Relaxed point defects in TeS12Se2Mg15 (Imm2)

Each is one defect in a periodic cell, named by the atoms that it adds and removes. Nearby atoms may have rearranged, and its site needn't be the most stable one. Unless it was free, the lattice is the bulk crystal's, which may come from another functional.

One interstitial H atom (HMg45S36Se6Te3, charge +1), relaxed in r2SCAN:
91
Lattice="-11.2323 0 0 -5.6161 9.3636 -7.9412 -5.6161 -9.3636 -7.9412" pbc="T T T"
Se -16.852 -1.937 -13.198
Se -13.113 -1.938 -13.197
Se -9.367 -1.919 -13.239
Se -16.851 1.94 -13.199
Se -13.112 1.939 -13.198
Se -9.366 1.922 -13.24
Mg -14.983 0 -13.054
Mg -18.709 0.001 -13.029
Mg -11.256 0 -13.025
Mg -16.861 -5.598 -10.635
Mg -13.103 -5.597 -10.635
Mg -9.367 -5.592 -10.645
S -14.982 -3.768 -10.555
S -11.231 -3.751 -10.569
S -7.5 -3.751 -10.569
S -14.982 3.77 -10.554
S -11.232 3.753 -10.568
S -7.501 3.753 -10.568
Mg -16.861 5.599 -10.635
Mg -13.103 5.599 -10.635
Mg -9.366 5.593 -10.644
Mg -16.85 -1.899 -10.521
Mg -13.113 -1.9 -10.521
Mg -9.365 -1.894 -10.525
S -14.982 0 -10.512
S -11.233 0.001 -10.51
S -7.498 0.001 -10.511
Mg -16.851 1.9 -10.521
Mg -13.114 1.9 -10.521
Mg -9.366 1.895 -10.525
Mg -11.2 -7.168 -8.036
Mg -7.531 -7.162 -8.038
Mg -14.98 -7.118 -8.034
S -16.868 -5.492 -7.971
S -13.092 -5.492 -7.971
S -9.365 -5.475 -7.97
Mg -14.981 -3.661 -7.959
Mg -11.234 -3.654 -7.96
Mg -7.496 -3.654 -7.96
Mg -14.983 3.662 -7.957
Mg -11.235 3.655 -7.958
Mg -7.498 3.655 -7.958
S -13.095 5.493 -7.968
S -9.369 5.477 -7.967
S -5.638 5.494 -7.968
Mg -14.98 7.119 -8.033
Mg -11.202 7.17 -8.035
Mg -7.532 7.163 -8.037
S -13.108 -1.848 -7.927
S -9.365 -1.846 -7.927
S -5.623 -1.848 -7.928
Mg -14.982 0.001 -7.94
Mg -11.235 0.001 -7.938
Mg -7.497 0 -7.939
S -13.109 1.849 -7.927
S -9.366 1.847 -7.927
S -5.624 1.849 -7.928
Mg -13.104 -5.519 -5.261
Mg -9.365 -5.512 -5.253
Mg -5.626 -5.519 -5.261
S -14.98 -3.727 -5.334
S -11.231 -3.713 -5.321
S -7.497 -3.713 -5.321
Mg -13.112 -1.882 -5.311
Mg -9.365 -1.876 -5.306
Mg -5.618 -1.882 -5.312
S -14.982 0.001 -5.339
S -11.235 0.001 -5.338
S -7.497 0.001 -5.338
Mg -13.113 1.883 -5.311
Mg -9.367 1.877 -5.306
Mg -5.62 1.883 -5.311
S -14.983 3.728 -5.332
S -11.235 3.713 -5.319
S -7.5 3.713 -5.319
Mg -13.106 5.52 -5.26
Mg -9.367 5.514 -5.252
Mg -5.627 5.52 -5.261
Mg -11.257 0.001 -2.844
Mg -7.475 0 -2.842
Mg -3.752 0.001 -2.824
S -13.111 -1.929 -2.729
S -9.366 -1.908 -2.69
S -5.62 -1.928 -2.73
S -13.112 1.928 -2.729
S -9.368 1.908 -2.689
S -5.621 1.929 -2.73
H -9.385 0 -0.05
Te -7.427 0.002 -0.033
Te -3.745 0.001 -0.03
Te -0.084 -0.001 -0.03

One interstitial H atom (HMg45S36Se6Te3, charge -1), loosely relaxed in r2SCAN:
91
Lattice="-11.2323 0 0 -5.6161 9.3636 -7.9412 -5.6161 -9.3636 -7.9412" pbc="T T T"
Se -16.844 -1.928 -13.167
Se -13.081 -1.918 -13.173
Se -9.344 -1.931 -13.164
Se -16.842 1.928 -13.169
Se -13.079 1.921 -13.175
Se -9.34 1.936 -13.166
Mg -18.716 0 -13.071
Mg -11.211 0.001 -13.091
Mg -14.974 0 -13.042
Mg -9.337 -5.6 -10.595
Mg -16.825 -5.54 -10.574
Mg -13 -5.499 -10.569
Mg -16.825 5.543 -10.574
Mg -12.997 5.5 -10.572
Mg -9.338 5.601 -10.595
S -7.476 -3.753 -10.525
S -14.979 -3.652 -10.529
S -11.201 -3.718 -10.521
Mg -16.834 -1.874 -10.482
Mg -13.111 -1.876 -10.501
Mg -9.338 -1.884 -10.473
S -14.978 0.002 -10.489
S -11.221 0.001 -10.502
S -7.482 0 -10.481
Mg -16.835 1.877 -10.482
Mg -13.111 1.879 -10.502
Mg -9.338 1.883 -10.473
S -14.98 3.659 -10.528
S -11.2 3.718 -10.518
S -7.479 3.755 -10.52
Mg -14.923 -7.19 -7.994
Mg -11.199 -7.236 -8.038
Mg -7.447 -7.248 -8.021
Mg -11.26 0 -7.972
Mg -14.925 7.194 -7.997
Mg -11.2 7.238 -8.038
Mg -7.447 7.25 -8.02
S -13.042 -5.467 -7.875
S -9.326 -5.509 -7.925
S -5.606 -5.491 -7.916
Mg -14.971 -3.68 -7.944
Mg -11.199 -3.666 -7.894
Mg -7.487 -3.675 -7.89
S -13.135 -1.867 -7.934
S -9.355 -1.846 -7.876
S -5.631 -1.84 -7.877
Mg -14.987 0.002 -7.905
Mg -7.504 0.002 -7.872
S -9.358 1.846 -7.876
S -5.63 1.843 -7.877
S -13.134 1.867 -7.934
Mg -14.97 3.682 -7.941
Mg -11.201 3.668 -7.893
Mg -7.489 3.677 -7.887
S -13.048 5.471 -7.877
S -9.328 5.51 -7.925
S -5.608 5.494 -7.915
S -11.434 0 -5.512
Mg -5.61 -5.515 -5.257
S -14.963 -3.73 -5.307
S -11.203 -3.703 -5.282
S -7.47 -3.737 -5.293
Mg -13.145 -1.89 -5.32
S -7.496 -0.001 -5.261
S -3.792 0.001 -5.307
Mg -13.147 1.89 -5.32
S -14.967 3.729 -5.304
S -11.208 3.702 -5.278
S -7.47 3.734 -5.293
Mg -5.612 5.518 -5.257
Mg -13.076 -5.506 -5.24
Mg -9.341 -5.512 -5.235
Mg -5.645 -1.886 -5.232
Mg -5.647 1.886 -5.233
Mg -13.081 5.508 -5.241
Mg -9.342 5.511 -5.234
Mg -9.441 -1.758 -5.107
Mg -9.444 1.757 -5.101
H -9.779 0.013 -3.592
Mg -11.417 -0.003 -2.904
Mg -8.142 0.006 -2.782
Mg -3.861 0.004 -2.785
S -5.535 -2.006 -2.69
S -13.065 -1.939 -2.733
S -13.063 1.936 -2.732
S -5.537 2.006 -2.69
S -9.225 -2.305 -2.579
S -9.23 2.309 -2.57
Te -11.164 0.002 -0.11
Te -7.447 -0.001 -0.073
Te -3.686 -0.002 -0.007

One interstitial H atom (HMg90S72Se12Te6, atomic moments summing to 0.6 μB), loosely relaxed in r2SCAN:
181
Lattice="-9.3602 -9.3636 -7.9412 -9.3602 9.3636 -7.9412 3.7441 0 -15.8823" pbc="T T T"
Se -13.106 -1.938 -29.071
Se -13.106 1.937 -29.07
Mg -14.972 0.001 -28.95
Mg -9.371 -5.598 -26.501
Mg -9.368 5.606 -26.502
S -11.235 -3.764 -26.433
Mg -13.107 -1.898 -26.398
Mg -9.368 -1.893 -26.394
S -14.978 0.001 -26.381
S -11.235 0.001 -26.385
Mg -13.107 1.9 -26.399
Mg -9.371 1.893 -26.394
S -11.235 3.766 -26.434
Mg -7.479 -7.25 -23.901
Mg -7.48 7.251 -23.904
S -9.359 -5.524 -23.844
S -5.627 -5.504 -23.827
Mg -11.232 -3.699 -23.834
Mg -7.493 -3.69 -23.829
S -13.108 -1.857 -23.801
S -9.365 -1.856 -23.802
S -5.622 -1.851 -23.793
Mg -14.98 0.001 -23.808
Mg -11.238 0 -23.815
Mg -7.49 0 -23.811
S -13.107 1.858 -23.802
S -9.366 1.857 -23.802
S -5.622 1.851 -23.794
Mg -11.232 3.7 -23.836
Mg -7.495 3.689 -23.827
S -9.359 5.525 -23.844
S -5.63 5.501 -23.825
S -11.234 -3.728 -21.206
S -7.493 -3.722 -21.203
S -3.746 -3.72 -21.205
Mg -13.107 -1.89 -21.195
Mg -9.362 -1.883 -21.191
Mg -5.62 -1.879 -21.188
S -14.99 -0.002 -21.196
S -11.236 0.001 -21.217
S -7.497 0 -21.215
S -3.743 0 -21.216
Mg -13.105 1.893 -21.2
Mg -9.363 1.883 -21.19
Mg -5.62 1.879 -21.188
S -11.234 3.73 -21.208
S -7.494 3.722 -21.201
S -3.746 3.72 -21.205
Se -7.484 -7.431 -21.119
Mg -9.357 -5.524 -21.142
Mg -5.617 -5.518 -21.146
Mg -9.358 5.525 -21.143
Mg -5.619 5.518 -21.145
Se -7.484 7.432 -21.119
H -16.838 -0.158 -18.681
Mg -14.851 0.044 -18.699
Mg -11.207 -0.001 -18.694
Mg -7.485 0 -18.692
Mg -3.75 0 -18.692
Mg -0.024 -0.001 -18.69
Mg -11.224 -3.759 -18.561
Mg -7.486 -3.754 -18.561
Mg -3.747 -3.755 -18.564
S -13.104 -1.926 -18.627
S -9.361 -1.924 -18.623
S -5.617 -1.922 -18.62
S -1.873 -1.924 -18.623
S -13.093 1.942 -18.628
S -9.361 1.925 -18.622
S -5.617 1.922 -18.62
S -1.873 1.926 -18.622
Mg -11.22 3.767 -18.562
Mg -7.486 3.754 -18.56
Mg -3.748 3.755 -18.565
S -9.357 -5.599 -18.486
S -5.616 -5.6 -18.489
S -9.357 5.601 -18.485
S -5.616 5.601 -18.488
Mg -7.485 -7.465 -18.445
Mg -7.485 7.467 -18.446
Mg -13.114 -2.112 -15.968
Mg -9.363 -2.106 -15.965
Mg -5.616 -2.109 -15.966
Mg -1.868 -2.107 -15.968
Mg -13.114 2.113 -15.965
Mg -9.363 2.106 -15.965
Mg -5.615 2.11 -15.965
Mg -1.868 2.108 -15.969
S -7.486 -7.508 -15.853
Mg -9.358 -5.662 -15.887
Mg -5.618 -5.661 -15.89
S -11.235 -3.836 -15.905
S -7.49 -3.836 -15.905
S -3.739 -3.837 -15.906
Te -14.993 -0.004 -15.937
Te -11.25 0.001 -15.914
Te -7.483 0.001 -15.91
Te -3.747 0 -15.909
Te 0.017 0.002 -15.908
S -11.234 3.838 -15.905
S -7.49 3.836 -15.903
S -3.739 3.838 -15.906
Mg -9.358 5.663 -15.886
Mg -5.618 5.662 -15.889
S -7.487 7.509 -15.853
S -9.369 -5.62 -13.275
S -5.606 -5.621 -13.277
S -9.37 5.619 -13.275
S -5.605 5.62 -13.275
Mg -7.488 -7.462 -13.217
Mg -11.237 -3.831 -13.209
Mg -7.488 -3.83 -13.198
Mg -3.742 -3.83 -13.208
Se -13.112 -1.93 -13.182
Se -9.366 -1.93 -13.176
Se -5.612 -1.927 -13.176
Se -1.868 -1.934 -13.171
Se -13.113 1.931 -13.183
Se -9.366 1.931 -13.175
Se -5.612 1.929 -13.175
Se -1.867 1.935 -13.172
Mg -11.238 3.831 -13.212
Mg -7.488 3.831 -13.194
Mg -3.74 3.83 -13.211
Mg -7.488 7.457 -13.221
Mg -14.986 0 -13.073
Mg -11.236 0.001 -13.061
Mg -7.489 0.001 -13.058
Mg -3.74 0.001 -13.057
Mg 0.003 0 -13.055
S -7.49 -7.217 -10.665
S -7.493 7.172 -10.662
Mg -9.375 -5.542 -10.614
Mg -5.604 -5.541 -10.616
S -11.247 3.753 -10.55
Mg -9.4 5.535 -10.613
Mg -5.581 5.537 -10.614
S -11.243 -3.755 -10.549
S -3.735 -3.754 -10.547
S -7.489 -3.696 -10.54
Mg -9.36 -1.883 -10.504
Mg -5.619 -1.882 -10.505
Mg -1.865 -1.893 -10.504
S -11.236 0.001 -10.5
S -7.49 0 -10.498
S -3.741 0.001 -10.496
S 0.002 0.001 -10.493
Mg -9.358 1.883 -10.504
Mg -5.62 1.883 -10.504
Mg -1.862 1.894 -10.506
S -7.489 3.698 -10.539
S -3.732 3.754 -10.548
Mg -7.491 -7.225 -8.069
Mg -7.491 7.216 -8.059
Mg -7.49 -3.684 -7.951
Mg -7.49 3.684 -7.952
Te -9.349 9.36 -7.994
S -5.61 -5.508 -7.945
Mg -3.742 -3.694 -7.946
S -5.61 -1.852 -7.911
S -1.868 -1.856 -7.912
Mg -7.489 0 -7.928
Mg -3.743 0 -7.926
Mg 0.008 0.001 -7.92
S -5.61 1.852 -7.911
S -1.868 1.856 -7.914
Mg -3.741 3.693 -7.945
S -5.607 5.504 -7.944
Mg -5.619 -5.519 -5.265
S -3.74 -3.724 -5.318
Mg -5.615 -1.881 -5.308
Mg -1.868 -1.891 -5.306
S -3.735 0.001 -5.328
S 0.014 -0.002 -5.311
Mg -5.615 1.881 -5.307
Mg -1.87 1.893 -5.311
S -3.739 3.725 -5.319
Mg -5.618 5.519 -5.266
Mg -0.117 0.043 -2.812
S -1.873 -1.925 -2.739
S -1.882 1.939 -2.74
